Relaxed point defects in La2Pd2S (P-3m1)

Each is one defect in a periodic cell, named by the atoms that it adds and removes. Nearby atoms may have rearranged, and its site needn't be the most stable one. Unless it was free, the lattice is the bulk crystal's, which may come from another functional.

One S vacancy (La20Pd20S9, net moment 0.6 μB), relaxed in r2SCAN:
49
Lattice="10.4062 -3.6048 0 6.2437 3.6048 -8.5984 10.4062 10.8144 0" pbc="T T T"
S 10.404 3.592 -8.59
S 14.58 3.601 -8.584
S 18.727 3.601 -8.59
S 12.483 7.204 -8.595
La 8.384 2.367 -6.67
La 12.499 2.401 -6.694
La 16.651 2.474 -6.664
La 10.401 6.002 -6.711
La 14.565 6.016 -6.701
La 18.732 6.017 -6.715
La 12.488 9.607 -6.716
La 16.651 9.619 -6.716
La 20.814 9.615 -6.719
La 24.922 9.58 -6.694
Pd 10.386 1.191 -5.018
Pd 14.592 1.174 -5.04
Pd 8.312 4.787 -5.038
Pd 12.486 4.801 -5.017
Pd 16.661 4.793 -5.013
Pd 10.401 8.434 -5.046
Pd 14.559 8.437 -5.019
Pd 18.755 8.418 -5.046
Pd 22.903 8.419 -5.048
Pd 16.635 12.036 -5.041
Pd 10.421 -1.221 -3.558
Pd 4.153 2.395 -3.55
Pd 8.302 2.396 -3.552
Pd 12.497 2.377 -3.58
Pd 16.655 2.38 -3.553
Pd 10.395 6.021 -3.585
Pd 14.57 6.014 -3.581
Pd 18.744 6.027 -3.56
Pd 12.464 9.64 -3.558
Pd 16.67 9.623 -3.581
La 2.134 1.234 -1.904
La 6.242 1.2 -1.879
La 10.405 1.196 -1.882
La 14.568 1.207 -1.883
La 8.324 4.797 -1.884
La 12.491 4.799 -1.898
La 16.655 4.813 -1.888
La 10.405 8.34 -1.935
La 14.557 8.413 -1.905
La 18.672 8.448 -1.929
S 10.406 3.605 0
S 14.573 3.61 -0.004
S 8.329 7.214 -0.008
S 12.477 7.214 -0.014
S 16.652 7.222 -0.008
